Relaxed structures: Pt2SSe

In Pt2SSe, one S atom in 8 was replaced by O, Cl or Sb. All runs used one cell of 32 atoms, in which the atoms and the lattice relaxed.

O substituting for S in Pt2SSe (P-4m2), 1 in 8, relaxed in r2SCAN:
{"group": "I-42m", "cell": {"a": 10.059, "c": 12.462}, "sites": [["O", "2a", 0, 0, 0], ["Pt", "8i", 0.1203, 0.1203, 0.1135], ["Pt", "8i", 0.1267, 0.1267, 0.6203], ["Pt", "16j", 0.1215, 0.3707, 0.3782], ["S", "2b", 0, 0, 0.5], ["S", "4c", 0, 0.5, 0], ["S", "8i", 0.2492, 0.2492, 0.9978], ["Se", "4d", 0, 0.5, 0.25], ["Se", "4e", 0, 0, 0.2476], ["Se", "8i", 0.2432, 0.2432, 0.2449]]}

O substituting for S in Pt2SSe (P-4m2), 1 in 8, relaxed in PBEsol:
{"group": "I-42m", "cell": {"a": 9.997, "c": 12.389}, "sites": [["O", "2a", 0, 0, 0], ["Pt", "8i", 0.1201, 0.1201, 0.1131], ["Pt", "8i", 0.1267, 0.1267, 0.6201], ["Pt", "16j", 0.1209, 0.3701, 0.3787], ["S", "2b", 0, 0, 0.5], ["S", "4c", 0, 0.5, 0], ["S", "8i", 0.2492, 0.2492, 0.998], ["Se", "4d", 0, 0.5, 0.25], ["Se", "4e", 0, 0, 0.248], ["Se", "8i", 0.2429, 0.2429, 0.2449]]}

O substituting for S in Pt2SSe (P-4m2), 1 in 8, relaxed in HSE06:
{"group": "I-42m", "cell": {"a": 10.093, "c": 12.349}, "sites": [["O", "2a", 0, 0, 0], ["Pt", "8i", 0.12, 0.12, 0.1134], ["Pt", "8i", 0.1267, 0.1267, 0.6205], ["Pt", "16j", 0.1217, 0.371, 0.3779], ["S", "2b", 0, 0, 0.5], ["S", "4c", 0, 0.5, 0], ["S", "8i", 0.2493, 0.2493, 0.9977], ["Se", "4d", 0, 0.5, 0.25], ["Se", "4e", 0, 0, 0.248], ["Se", "8i", 0.2431, 0.2431, 0.2448]]}

Cl substituting for S in Pt2SSe (P-4m2), 1 in 8, relaxed in r2SCAN:
{"group": "I-42m", "cell": {"a": 10.15, "c": 12.619}, "sites": [["Cl", "2a", 0, 0, 0], ["Pt", "8i", 0.1243, 0.1243, 0.6194], ["Pt", "8i", 0.1291, 0.1291, 0.1257], ["Pt", "16j", 0.1243, 0.3746, 0.8807], ["S", "2b", 0, 0, 0.5], ["S", "4c", 0, 0.5, 0], ["S", "8i", 0.2499, 0.2499, 0.501], ["Se", "4d", 0, 0.5, 0.25], ["Se", "4e", 0, 0, 0.2516], ["Se", "8i", 0.2476, 0.2476, 0.7516]]}

Cl substituting for S in Pt2SSe (P-4m2), 1 in 8, relaxed in PBEsol:
{"group": "I-42m", "cell": {"a": 10.086, "c": 12.534}, "sites": [["Cl", "2a", 0, 0, 0], ["Pt", "8i", 0.1244, 0.1244, 0.619], ["Pt", "8i", 0.1286, 0.1286, 0.1247], ["Pt", "16j", 0.1244, 0.3747, 0.881], ["S", "2b", 0, 0, 0.5], ["S", "4c", 0, 0.5, 0], ["S", "8i", 0.2499, 0.2499, 0.5009], ["Se", "4d", 0, 0.5, 0.25], ["Se", "4e", 0, 0, 0.2513], ["Se", "8i", 0.2478, 0.2478, 0.7514]]}

Sb substituting for S in Pt2SSe (P-4m2), 1 in 8, relaxed in r2SCAN:
{"group": "I-42m", "cell": {"a": 10.181, "c": 12.701}, "sites": [["Pt", "8i", 0.1232, 0.1232, 0.62], ["Pt", "8i", 0.1321, 0.1321, 0.1294], ["Pt", "16j", 0.1196, 0.3705, 0.8827], ["S", "2b", 0, 0, 0.5], ["S", "4c", 0, 0.5, 0], ["S", "8i", 0.2499, 0.2499, 0.0035], ["Sb", "2a", 0, 0, 0], ["Se", "4d", 0, 0.5, 0.25], ["Se", "4e", 0, 0, 0.2514], ["Se", "8i", 0.2408, 0.2408, 0.7573]]}

Sb substituting for S in Pt2SSe (P-4m2), 1 in 8, relaxed in PBEsol:
{"group": "I-42m", "cell": {"a": 10.113, "c": 12.63}, "sites": [["Pt", "8i", 0.1232, 0.1232, 0.6191], ["Pt", "8i", 0.1326, 0.1326, 0.1299], ["Pt", "16j", 0.1183, 0.3694, 0.883], ["S", "2b", 0, 0, 0.5], ["S", "4c", 0, 0.5, 0], ["S", "8i", 0.2496, 0.2496, 0.0034], ["Sb", "2a", 0, 0, 0], ["Se", "4d", 0, 0.5, 0.25], ["Se", "4e", 0, 0, 0.2515], ["Se", "8i", 0.2401, 0.2401, 0.7574]]}

Sb substituting for S in Pt2SSe (P-4m2), 1 in 8, relaxed in HSE06:
{"group": "I-42m", "cell": {"a": 10.216, "c": 12.585}, "sites": [["Pt", "8i", 0.1233, 0.1233, 0.62], ["Pt", "8i", 0.1319, 0.1319, 0.1301], ["Pt", "16j", 0.12, 0.3708, 0.8824], ["S", "2b", 0, 0, 0.5], ["S", "4c", 0, 0.5, 0], ["S", "8i", 0.2496, 0.2496, 0.0034], ["Sb", "2a", 0, 0, 0], ["Se", "4d", 0, 0.5, 0.25], ["Se", "4e", 0, 0, 0.2517], ["Se", "8i", 0.2406, 0.2406, 0.7573]]}
